Relaxed structures from a DFT study of an O vacancy near the interface of monoclinic HfO2(001) on amorphous SiO2

They can include metastable forms and reference structures, such as a clean host or a free molecule. Learned potentials proposed many of the starting structures, and made any amorphous part.

A reaction's end (H2Hf50O177Si39), relaxed in HSE06 under constraints:
268
Lattice="11.4649 0 0 0.1224 11.5557 0 0 0 26.6217" pbc="T T T"
O 10.487 1.854 0.104
O 0.516 4.104 0.054
O 2.867 8.669 0.08
O 7.937 8.864 0.113
O 3.448 11.351 0.097
O 1.176 6.756 0.219
O 6.141 4.18 0.315
O 2.767 2.326 0.509
O 9.627 5.317 0.537
O 0.579 9.33 0.504
O 7.448 0.3 0.599
O 5.453 7.063 0.736
Hf 5.685 11.436 0.673
Hf 3.548 6.814 0.934
Hf 9.991 9.042 0.977
Hf 0.771 2.261 1.223
Hf 7.741 4.518 1.255
Hf 9.11 0.819 1.403
Hf 4.71 3.22 1.391
Hf 2.395 10.125 1.545
Hf 0.115 5.612 1.589
Hf 6.81 8.026 1.682
O 1.185 0.345 1.775
O 8.301 2.717 1.821
O 3.609 4.94 1.76
O 5.856 9.776 1.902
O 10.618 7.382 2.013
O 5.452 1.476 2.359
O 10.107 10.721 2.391
O 0.892 3.804 2.544
O 7.727 6.199 2.469
O 3.271 8.385 2.557
O 10.808 1.773 2.74
O 8.604 8.694 2.734
O 6.291 4.047 2.833
O 1.655 6.293 2.828
O 3.834 10.985 2.798
O 3.523 2.882 3.217
O 10.311 5.146 3.236
O 1.22 9.764 3.243
O 8.113 0.579 3.271
O 5.855 7.606 3.475
Hf 0.203 0.03 3.648
Hf 7.136 2.32 3.691
Hf 2.607 4.649 3.693
Hf 9.487 7 3.724
Hf 4.822 9.382 3.753
Hf 3.956 1.087 4.029
Hf 1.751 7.968 4.112
Hf 8.646 10.333 4.101
Hf 10.845 3.384 4.162
Hf 6.308 5.726 4.179
O 1.92 0.824 4.41
O 8.844 3.059 4.523
O 4.312 5.407 4.484
O 6.639 10.029 4.496
O 11.214 7.591 4.573
O 5.843 1.357 5.028
O 10.518 10.601 5.03
O 1.293 3.674 5.101
O 8.207 5.967 5.125
O 3.616 8.293 5.152
O 11.139 1.504 5.339
O 6.602 3.826 5.393
O 2.053 6.114 5.413
O 8.954 8.421 5.402
O 4.369 10.755 5.366
O 3.58 2.098 5.89
O 1.341 9.048 5.861
O 8.255 11.355 5.91
O 10.49 4.416 5.963
O 5.944 6.666 6.033
Hf 1.579 1.786 6.28
Hf 6.27 10.99 6.319
Hf 8.477 4.091 6.36
Hf 3.911 6.388 6.362
Hf 10.855 8.661 6.353
Hf 9.875 0.461 6.698
Hf 5.302 2.808 6.703
Hf 3.068 9.694 6.738
Hf 0.764 5.111 6.798
Hf 7.69 7.38 6.81
O 2.125 11.486 7.028
O 8.957 2.269 7.154
O 4.378 4.597 7.154
O 11.287 6.896 7.241
O 6.748 9.176 7.182
O 6.19 1.117 7.643
O 10.813 10.333 7.619
O 1.639 3.398 7.711
O 3.986 7.985 7.739
O 8.564 5.693 7.78
O 0.083 1.324 7.945
O 7.018 3.662 8.006
O 2.448 5.976 8.045
O 4.807 10.571 7.953
O 9.323 8.228 8.097
O 1.816 9.288 8.398
O 8.741 0.077 8.515
O 4.252 2.503 8.509
O 11.147 4.739 8.621
O 6.625 7.038 8.665
Hf 1.05 11.146 8.844
Hf 7.884 1.898 8.913
Hf 5.587 8.78 8.942
Hf 3.322 4.292 8.988
Hf 10.242 6.545 9.095
Hf 4.68 0.697 9.243
Hf 0.166 2.931 9.372
Hf 9.307 9.875 9.374
Hf 7.106 5.223 9.454
Hf 2.533 7.691 9.463
O 2.679 0.312 9.616
H 3.684 9.342 9.595
O 9.643 2.43 9.874
O 5.118 4.889 9.898
O 0.531 7.145 9.926
O 7.221 9.56 9.96
O 11.182 10.203 10.147
O 6.55 0.847 10.246
O 2.026 3.231 10.299
O 8.979 5.357 10.401
O 7.341 3.285 10.538
O 4.643 7.674 10.537
H 4.737 10.64 10.547
O 0.481 1.028 10.555
O 2.867 5.652 10.651
O 9.679 7.873 10.793
O 4.308 1.695 11.033
O 2.035 8.793 11.169
O 9.006 10.99 11.171
O 11.266 3.896 11.251
Hf 2.344 1.236 11.498
Hf 9.234 3.615 11.575
O 6.774 6.096 11.578
Hf 4.752 5.919 11.666
Hf 6.143 2.167 11.798
Hf 0.092 8.175 11.758
Hf 3.801 9.455 11.791
Hf 10.815 11.549 11.837
Hf 7.27 10.372 11.851
Hf 1.579 4.611 12.035
O 3.041 11.143 12.292
O 5.05 3.829 12.527
Hf 8.463 6.93 12.476
O 1.462 6.813 12.602
O 7.783 8.755 12.66
O 11.06 9.828 12.674
O 9.676 1.65 12.821
O 2.561 2.896 12.832
O 7.252 0.667 12.928
O 7.642 3.063 13.03
O 3.966 7.775 13.018
O 5.481 10.488 13.029
O 9.394 4.907 13.109
O 0.725 0.629 13.17
O 3.336 5.405 13.292
O 10.521 7.021 13.262
Si 4.013 3.078 13.541
O 4.782 1.558 13.569
Si 2.731 6.885 13.605
Si 8.289 1.722 13.668
O 0.509 4.711 13.683
Si 10.631 5.511 13.989
Si 5.039 0.019 14.205
O 1.609 9.785 14.283
O 8.1 6.794 14.449
Si 0.836 11.243 14.474
O 3.929 11.027 15.045
O 10.789 10.972 15.048
O 3.875 3.449 15.062
O 2.301 7.37 15.091
O 8.205 1.687 15.288
O 6.146 0.225 15.357
O 10.435 5.296 15.583
Si 1.64 8.774 15.562
O 9.003 9.028 15.579
O 1.517 0.363 15.73
Si 8.265 7.586 15.821
O 0.105 8.636 16.021
Si 10.37 9.738 16.027
Si 6.884 1.361 16.226
Si 2.925 11.101 16.294
O 5.985 2.706 16.433
Si 4.594 3.553 16.489
O 6.809 7.817 16.455
O 2.507 9.573 16.684
O 4.762 5.132 16.757
O 9.072 6.831 17.034
Si 10.292 5.783 17.116
O 3.441 0.318 17.545
O 3.529 2.96 17.535
O 10.224 10.335 17.503
O 0.199 6.495 17.586
O 7.199 0.75 17.685
O 4.599 7.677 17.668
Si 6.103 8.293 17.806
Si 4.231 6.116 17.934
O 6.322 9.881 17.881
O 2.661 5.961 18.181
O 10.05 4.633 18.271
Si 3.086 1.668 18.375
O 1.512 1.668 18.703
Si 7.038 11.065 18.717
Si 1.233 6.335 18.807
Si 10.07 10.581 19.076
O 5.047 5.616 19.233
O 6.676 7.689 19.208
O 8.474 10.683 19.378
O 10.747 0.366 19.465
O 1.341 7.701 19.64
O 3.981 1.699 19.7
Si 10.743 4.355 19.74
O 0.68 5.165 19.774
Si 0.406 1.442 19.868
O 10.764 9.374 19.907
O 5.966 11.376 19.879
O 11.059 2.813 20.042
Si 6.173 6.414 20.059
O 7.42 5.452 20.344
Si 0.737 8.906 20.497
O 1.837 10.105 20.462
Si 4.834 0.77 20.695
O 9.819 4.838 20.98
O 1.21 0.975 21.214
O 5.843 1.712 21.519
O 5.462 6.811 21.468
Si 8.346 5.005 21.586
Si 2.221 11.212 21.595
O 3.825 11.522 21.567
O 5.229 4.194 21.989
O 0.54 8.476 22.05
O 7.752 3.59 22.17
Si 6.249 2.999 22.38
Si 5.031 5.699 22.56
O 8.301 6.187 22.716
O 1.734 10.585 23.028
O 3.537 5.83 23.093
Si 0.743 9.327 23.408
O 6.048 2.479 23.908
O 5.993 5.849 23.851
O 10.778 9.828 23.946
Si 7.386 6.615 24.001
O 10.127 0.713 24.33
O 7.112 8.178 24.26
O 11.232 2.997 24.419
O 1.691 4.703 24.36
O 8.28 10.417 24.488
O 3.518 1.447 24.589
Si 3.204 5.191 24.551
O 1.317 8.397 24.595
O 10.688 5.508 24.765
Si 9.805 10.776 24.796
Si 4.792 2.448 24.9
O 4.125 3.905 24.922
Si 0.318 4.373 25.067
Si 11.087 1.624 25.208
O 8.128 6.04 25.325
Si 7.273 9.428 25.295
O 1.121 1.089 25.676
O 3.439 6.237 25.699
O 5.944 10.215 25.717
Si 9.671 6.226 25.787
Si 2.755 1.117 25.983
O 10.132 7.73 26.017
Si 1.369 8.231 26.193
O 5.193 1.855 26.372
O 9.966 10.778 26.413

A reaction's end (H2Hf50O177Si39), relaxed in HSE06:
268
Lattice="11.4649 0 0 0.1224 11.5557 0 0 0 26.6217" pbc="T T T"
O 10.495 1.856 0.105
O 0.521 4.109 0.057
O 2.873 8.675 0.089
O 7.939 8.866 0.11
O 3.455 11.355 0.106
O 1.183 6.762 0.223
O 6.145 4.186 0.313
O 2.774 2.33 0.513
O 9.63 5.324 0.535
O 0.585 9.334 0.514
O 7.456 0.299 0.603
O 5.455 7.062 0.748
Hf 5.693 11.44 0.671
Hf 3.548 6.817 0.94
Hf 9.994 9.045 0.977
Hf 0.777 2.265 1.225
Hf 7.744 4.524 1.254
Hf 9.119 0.823 1.404
Hf 4.715 3.226 1.393
Hf 0.12 5.618 1.592
Hf 2.401 10.128 1.558
Hf 6.811 8.035 1.683
O 1.191 0.347 1.78
O 8.305 2.722 1.816
O 3.61 4.944 1.764
O 5.85 9.78 1.9
O 10.62 7.386 2.013
O 5.456 1.479 2.357
O 10.117 10.725 2.394
O 0.898 3.808 2.546
O 7.732 6.205 2.469
O 3.276 8.386 2.57
O 10.812 1.778 2.738
O 8.607 8.701 2.729
O 6.294 4.053 2.829
O 1.658 6.299 2.837
O 3.836 10.986 2.813
O 3.534 2.889 3.223
O 10.314 5.151 3.236
O 8.126 0.586 3.274
O 1.232 9.768 3.264
O 5.868 7.617 3.486
Hf 0.207 0.035 3.651
Hf 7.143 2.325 3.684
Hf 2.614 4.655 3.7
Hf 9.485 7.004 3.721
Hf 4.828 9.387 3.763
Hf 3.963 1.093 4.032
Hf 1.759 7.968 4.13
Hf 8.652 10.335 4.102
Hf 10.848 3.388 4.159
Hf 6.309 5.732 4.18
O 1.926 0.832 4.41
O 8.848 3.066 4.518
O 4.314 5.421 4.491
O 6.643 10.051 4.487
O 11.216 7.595 4.574
O 5.85 1.371 5.025
O 10.527 10.6 5.037
O 1.297 3.678 5.102
O 8.208 5.972 5.125
O 3.629 8.296 5.169
O 11.144 1.507 5.334
O 6.606 3.837 5.384
O 2.061 6.117 5.424
O 8.947 8.425 5.392
O 4.379 10.758 5.386
O 3.585 2.099 5.892
O 1.353 9.022 5.902
O 8.263 11.348 5.917
O 10.493 4.416 5.962
O 5.945 6.653 6.043
Hf 1.584 1.783 6.278
Hf 6.28 10.985 6.327
Hf 8.48 4.098 6.357
Hf 3.919 6.405 6.383
Hf 10.848 8.65 6.351
Hf 9.887 0.46 6.698
Hf 5.313 2.823 6.684
Hf 0.767 5.106 6.795
Hf 7.681 7.388 6.816
Hf 3.083 9.695 6.757
O 2.126 11.483 7.024
O 8.954 2.268 7.145
O 4.368 4.599 7.151
O 11.297 6.886 7.239
O 6.705 9.161 7.154
O 6.188 1.127 7.636
O 10.842 10.325 7.626
O 1.644 3.396 7.712
O 8.561 5.692 7.778
O 3.991 8.012 7.783
O 0.084 1.325 7.936
O 7.014 3.659 7.993
O 4.82 10.583 7.995
O 2.448 5.977 8.057
O 9.346 8.22 8.061
O 8.776 0.088 8.505
O 4.253 2.51 8.49
O 1.898 9.317 8.463
O 11.147 4.728 8.619
O 6.63 7.044 8.684
Hf 7.884 1.882 8.896
Hf 1.054 11.147 8.85
Hf 3.298 4.283 8.988
Hf 5.611 8.813 9.003
Hf 10.234 6.529 9.084
Hf 4.647 0.742 9.216
Hf 0.152 2.916 9.371
Hf 7.085 5.221 9.447
Hf 9.354 9.865 9.353
Hf 2.523 7.657 9.485
O 2.677 0.351 9.586
O 7.354 9.539 9.792
H 3.811 9.565 9.841
O 9.629 2.433 9.859
O 5.099 4.855 9.886
O 0.538 7.119 9.917
O 6.514 0.778 10.245
O 11.23 10.163 10.172
O 2.013 3.195 10.301
O 8.959 5.346 10.395
O 0.456 1.003 10.547
O 7.32 3.245 10.524
O 4.549 7.6 10.469
O 2.839 5.6 10.664
H 5.402 10.04 10.735
O 9.693 7.86 10.767
O 4.302 1.67 11.027
O 8.987 10.958 11.144
O 11.245 3.872 11.25
O 2.075 8.729 11.19
Hf 2.318 1.207 11.499
Hf 9.212 3.604 11.571
O 6.745 6.065 11.551
Hf 4.728 5.871 11.664
Hf 0.109 8.161 11.75
Hf 7.137 10.395 11.693
Hf 6.131 2.149 11.798
Hf 3.89 9.377 11.799
Hf 10.785 11.501 11.833
Hf 1.553 4.571 12.048
O 3.091 11.09 12.158
Hf 8.433 6.958 12.422
O 5.034 3.808 12.522
O 7.605 8.724 12.469
O 1.45 6.776 12.62
O 11.038 9.791 12.689
O 9.666 1.613 12.812
O 2.544 2.859 12.84
O 7.227 0.639 12.895
O 7.631 3.031 13.023
O 3.994 7.664 12.998
O 0.759 0.593 13.131
O 9.348 4.899 13.1
O 5.462 10.479 13.052
O 10.498 7.006 13.221
O 3.3 5.335 13.309
Si 3.994 3.067 13.545
O 4.77 1.547 13.566
Si 8.274 1.679 13.647
Si 2.726 6.831 13.61
O 0.46 4.682 13.678
Si 10.59 5.506 13.968
Si 5.037 0.015 14.215
O 1.628 9.784 14.265
O 8.093 6.863 14.403
Si 0.852 11.238 14.458
O 3.918 11.027 15.045
O 10.803 10.984 15.031
O 3.875 3.424 15.07
O 2.318 7.369 15.083
O 8.201 1.657 15.269
O 6.133 0.227 15.372
Si 1.643 8.77 15.543
O 10.406 5.312 15.567
O 8.997 9.066 15.562
O 1.518 0.369 15.717
Si 8.257 7.623 15.793
O 0.1 8.633 15.979
Si 10.377 9.75 16.007
Si 6.889 1.361 16.225
Si 2.917 11.102 16.294
O 6.002 2.715 16.432
O 6.801 7.841 16.433
Si 4.604 3.55 16.489
O 4.761 5.134 16.745
O 2.491 9.573 16.679
O 9.063 6.862 17.006
Si 10.275 5.804 17.097
O 3.433 0.316 17.546
O 3.546 2.96 17.544
O 10.252 10.331 17.492
O 0.186 6.511 17.57
O 7.204 0.753 17.686
O 4.595 7.679 17.652
Si 6.098 8.298 17.792
Si 4.223 6.119 17.919
O 6.314 9.886 17.882
O 2.65 5.97 18.155
O 10.032 4.655 18.254
Si 3.089 1.669 18.376
O 1.514 1.679 18.698
Si 7.042 11.066 18.714
Si 1.224 6.343 18.788
Si 10.08 10.579 19.063
O 5.031 5.621 19.224
O 6.672 7.683 19.19
O 8.483 10.675 19.359
O 10.749 0.368 19.454
O 1.34 7.703 19.631
O 3.983 1.693 19.701
Si 10.732 4.363 19.718
O 0.672 5.169 19.75
Si 0.404 1.45 19.858
O 10.769 9.377 19.905
O 5.977 11.378 19.884
O 11.05 2.82 20.018
Si 6.164 6.414 20.047
O 7.409 5.449 20.334
Si 0.741 8.907 20.495
O 1.841 10.107 20.458
Si 4.839 0.769 20.698
O 9.813 4.844 20.962
O 1.209 0.981 21.204
O 5.843 1.716 21.521
O 5.458 6.813 21.458
Si 8.342 5.01 21.574
Si 2.22 11.218 21.589
O 3.825 11.523 21.567
O 5.228 4.198 21.989
O 0.549 8.478 22.049
O 7.752 3.595 22.165
Si 6.25 3.004 22.379
Si 5.032 5.705 22.556
O 8.302 6.195 22.701
O 1.732 10.594 23.023
O 3.541 5.837 23.096
Si 0.747 9.332 23.407
O 5.999 5.858 23.843
O 6.053 2.484 23.908
O 10.78 9.828 23.942
Si 7.393 6.622 23.991
O 10.139 0.714 24.33
O 7.119 8.185 24.254
O 11.241 3 24.422
O 1.699 4.706 24.365
O 8.285 10.424 24.489
O 3.524 1.45 24.594
Si 3.211 5.196 24.555
O 1.325 8.411 24.6
O 10.698 5.513 24.765
Si 9.812 10.779 24.796
Si 4.798 2.452 24.901
O 4.132 3.91 24.924
Si 0.326 4.377 25.07
Si 11.096 1.627 25.21
O 8.138 6.046 25.313
Si 7.278 9.433 25.292
O 1.129 1.091 25.68
O 3.447 6.241 25.704
O 5.949 10.22 25.714
Si 9.678 6.231 25.783
Si 2.763 1.12 25.989
O 10.14 7.736 26.016
Si 1.375 8.239 26.199
O 5.201 1.859 26.373
O 9.973 10.78 26.412
